Relaxed structures: Pm-3m RbMnF3(100) on Fd-3m Ge(100)

1 cell of RbMnF3(100) on 2 of Ge(100), with [01-1] along [001]; the film is strained by −4.7% and −4.7% in the plane and +5.3% along its normal. The learned potential PET-MAD placed the film on the substrate, for up to three pairs of terminations. DFT then relaxed up to 6 Å on each side of the interface, with the rest of the substrate held and the rest of the film rigid, and the same atoms of each slab alone.

The interface (30 F, 32 Ge, 4 H, 10 Mn and 10 Rb atoms), relaxed in r2SCAN+rVV10:
86
Lattice="4.0008 4.0008 0 -4.0008 4.0008 0 0 0 57.6" pbc="T T F"
H -1.188 2.007 6.866
H 1.194 2.016 6.861
H -1.188 6.008 6.866
H 1.194 6.016 6.861
Ge 0.005 2.009 7.805
Ge 0.005 6.01 7.805
Ge 0.003 0.008 9.182
Ge 0.003 4.009 9.182
Ge -1.997 4.005 10.592
Ge 2.004 4.005 10.592
Ge -2 2.005 12.012
Ge 2.001 2.005 12.012
Ge 0 2 13.429
Ge 0 6.001 13.429
Ge 0 0 14.844
Ge 0 4.001 14.844
Ge -2 4.001 16.258
Ge 2 4.001 16.258
Ge -2 2 17.673
Ge 2 2 17.673
Ge 0 2 19.087
Ge 0 6.001 19.087
Ge 0 0 20.502
Ge 0 4.001 20.502
Ge -2 4.001 21.916
Ge 2 4.001 21.916
Ge -2 2 23.331
Ge 2 2 23.331
Ge 0.002 6.001 24.688
Ge -0.013 2 24.805
Ge -0.031 4.086 26.167
Ge -0.031 7.916 26.167
Ge -2.026 3.939 27.613
Ge 1.975 4.062 27.613
Ge 1.045 2 28.651
Ge -1.457 2 29.016
F 1.351 2 30.653
Mn -0.991 1.997 31.574
Mn -0.904 5.998 31.762
F -0.861 3.988 31.878
F 3.144 4.008 31.877
F 1.053 5.996 32.033
F -0.798 1.997 33.853
Rb -2.929 3.96 33.934
Rb 1.071 4.035 33.934
F -1.076 5.998 33.88
Mn -0.939 1.997 36.049
F 1.051 5.998 36.039
F 1.052 1.997 36.144
F -0.949 3.997 36.09
F 3.052 3.997 36.09
Mn -0.956 5.998 36.091
F -0.963 1.998 38.261
Rb -2.963 3.998 38.261
Rb 1.038 3.998 38.261
F -0.963 5.998 38.261
Mn -0.963 1.998 40.472
F 1.038 1.998 40.472
F -0.963 3.998 40.472
F 3.038 3.998 40.472
Mn -0.963 5.998 40.472
F 1.038 5.998 40.472
F -0.963 1.998 42.682
Rb -2.963 3.998 42.682
Rb 1.038 3.998 42.682
F -0.963 5.998 42.682
Mn -0.963 1.998 44.893
F 1.038 1.998 44.893
F -0.963 3.998 44.893
F 3.038 3.998 44.893
Mn -0.963 5.998 44.893
F 1.038 5.998 44.893
F -0.964 1.996 46.979
Rb -2.964 3.996 46.971
Rb 1.037 3.997 46.97
F -0.964 5.997 46.977
Mn -0.965 1.997 49.074
F 1.036 1.994 49.071
F -0.966 3.997 49.07
F 3.035 3.997 49.07
Mn -0.964 5.998 49.074
F 1.036 5.995 49.071
F -0.965 1.995 51.115
Rb -2.964 3.997 51.132
Rb 1.035 3.996 51.13
F -0.966 5.997 51.112

The strained slab of Pm-3m RbMnF3(100) alone (30 F, 10 Mn and 10 Rb atoms), relaxed in r2SCAN+rVV10:
50
Lattice="4.0008 4.0008 0 -4.0008 4.0008 0 0 0 33.6" pbc="T T F"
Mn -1.097 1.997 7.12
F 0.906 1.998 7.083
F -1.097 3.995 7.082
F 2.904 4 7.082
Mn -1.097 5.998 7.12
F 0.901 5.998 7.083
F -1.095 1.997 9.233
Rb -3.095 3.998 9.212
Rb 0.905 3.998 9.212
F -1.095 5.998 9.233
Mn -1.092 1.997 11.383
F 0.908 1.997 11.384
F -1.093 3.998 11.384
F 2.909 3.998 11.384
Mn -1.092 5.998 11.383
F 0.908 5.997 11.384
F -1.088 1.997 13.52
Rb -3.089 3.998 13.52
Rb 0.912 3.998 13.52
F -1.088 5.998 13.52
Mn -1.088 1.997 15.731
F 0.912 1.997 15.731
F -1.088 3.998 15.731
F 2.913 3.998 15.731
Mn -1.088 5.998 15.731
F 0.912 5.998 15.731
F -1.088 1.997 17.942
Rb -3.089 3.998 17.942
Rb 0.912 3.998 17.942
F -1.088 5.998 17.942
Mn -1.088 1.997 20.152
F 0.912 1.997 20.152
F -1.088 3.998 20.152
F 2.913 3.998 20.152
Mn -1.088 5.998 20.152
F 0.912 5.998 20.152
F -1.089 1.996 22.238
Rb -3.09 3.996 22.23
Rb 0.911 3.996 22.229
F -1.089 5.996 22.236
Mn -1.091 1.997 24.333
F 0.911 1.994 24.33
F -1.091 3.997 24.329
F 2.91 3.997 24.329
Mn -1.09 5.998 24.333
F 0.91 5.994 24.33
F -1.091 1.995 26.374
Rb -3.089 3.997 26.391
Rb 0.909 3.996 26.389
F -1.091 5.996 26.371

The interface (30 F, 32 Ge, 4 H, 10 Mn and 10 Rb atoms), relaxed in r2SCAN+rVV10:
86
Lattice="4.0008 4.0008 0 -4.0008 4.0008 0 0 0 57.6" pbc="T T F"
H -1.188 2.007 6.594
H 1.194 2.016 6.589
H -1.188 6.008 6.594
H 1.194 6.016 6.589
Ge 0.005 2.009 7.533
Ge 0.005 6.01 7.533
Ge 0.003 0.008 8.911
Ge 0.003 4.009 8.911
Ge -1.997 4.005 10.32
Ge 2.004 4.005 10.32
Ge -2 2.005 11.741
Ge 2.001 2.005 11.741
Ge 0 2 13.158
Ge 0 6.001 13.158
Ge 0 0 14.572
Ge 0 4.001 14.572
Ge -2 4.001 15.987
Ge 2 4.001 15.987
Ge -2 2 17.401
Ge 2 2 17.401
Ge 0 2 18.816
Ge 0 6.001 18.816
Ge 0 0 20.23
Ge 0 4.001 20.23
Ge -2 4.001 21.645
Ge 2 4.001 21.645
Ge -2 2 23.059
Ge 2 2 23.059
Ge -0.004 6.003 24.419
Ge 0.008 2.002 24.531
Ge 0.018 4.085 25.894
Ge 0.017 7.921 25.895
Ge 2.011 3.931 27.338
Ge -1.99 4.076 27.337
Ge -1.076 2.004 28.43
Ge 1.488 2.003 28.803
F -1.568 2.01 30.394
Rb -3.409 3.989 31.35
Rb 0.588 4.044 31.339
F -1.294 6.021 31.773
F 0.582 2.025 33.737
F -1.391 3.992 33.787
F 2.608 4.061 33.777
Mn -1.384 6.027 33.758
F 0.648 6.028 33.848
Mn -1.381 2.026 33.973
Rb -3.384 4.026 35.994
Rb 0.615 4.032 35.997
F -1.396 6.031 36.015
F -1.371 2.027 36.058
Mn -1.385 2.03 38.224
F 0.615 2.03 38.224
F -1.385 4.031 38.224
F 2.615 4.031 38.224
Mn -1.385 6.031 38.224
F 0.615 6.031 38.224
F -1.385 2.03 40.435
Rb -3.386 4.031 40.435
Rb 0.615 4.031 40.435
F -1.385 6.031 40.435
Mn -1.385 2.03 42.645
F 0.615 2.03 42.645
F -1.385 4.031 42.645
F 2.615 4.031 42.645
Mn -1.385 6.031 42.645
F 0.615 6.031 42.645
F -1.385 2.03 44.856
Rb -3.386 4.031 44.856
Rb 0.615 4.031 44.856
F -1.385 6.031 44.856
Mn -1.388 2.032 46.927
F 0.613 2.028 46.943
F -1.387 4.031 46.942
F 2.611 4.032 46.941
Mn -1.387 6.032 46.927
F 0.614 6.031 46.943
F -1.389 2.03 49.012
F -1.388 6.03 49.011
Rb -3.387 4.033 49.078
Rb 0.615 4.03 49.08
Mn -1.388 2.031 51.045
Mn -1.388 6.032 51.045
F 0.61 2.031 51.163
F -1.389 4.033 51.165
F 2.609 4.03 51.165
F 0.616 6.031 51.163

The strained slab of Pm-3m RbMnF3(100) alone (30 F, 10 Mn and 10 Rb atoms), relaxed in r2SCAN+rVV10:
50
Lattice="4.0008 4.0008 0 -4.0008 4.0008 0 0 0 33.6" pbc="T T F"
F -1.391 2.037 7
F -1.391 6.037 7
Rb -3.391 4.037 7.064
Rb 0.61 4.037 7.064
Mn -1.391 2.036 9.142
Mn -1.391 6.037 9.142
F 0.61 2.036 9.178
F -1.391 4.037 9.179
F 2.61 4.037 9.179
F 0.61 6.037 9.178
F -1.391 2.036 11.306
Rb -3.391 4.037 11.325
Rb 0.609 4.037 11.325
F -1.391 6.037 11.306
Mn -1.391 2.036 13.45
F 0.609 2.036 13.45
F -1.392 4.036 13.45
F 2.609 4.036 13.45
Mn -1.392 6.037 13.45
F 0.609 6.037 13.45
F -1.391 2.036 15.661
Rb -3.392 4.036 15.661
Rb 0.609 4.036 15.661
F -1.392 6.037 15.661
Mn -1.391 2.036 17.871
F 0.609 2.036 17.871
F -1.392 4.036 17.871
F 2.609 4.036 17.871
Mn -1.392 6.037 17.871
F 0.609 6.037 17.871
F -1.391 2.036 20.082
Rb -3.392 4.036 20.082
Rb 0.609 4.036 20.082
F -1.392 6.037 20.082
Mn -1.394 2.037 22.153
F 0.607 2.034 22.169
F -1.393 4.037 22.168
F 2.605 4.038 22.167
Mn -1.393 6.038 22.152
F 0.607 6.037 22.169
F -1.395 2.035 24.238
F -1.394 6.036 24.237
Rb -3.393 4.039 24.304
Rb 0.608 4.036 24.306
Mn -1.394 2.037 26.271
Mn -1.394 6.038 26.271
F 0.604 2.037 26.389
F -1.395 4.038 26.391
F 2.603 4.036 26.391
F 0.609 6.037 26.389
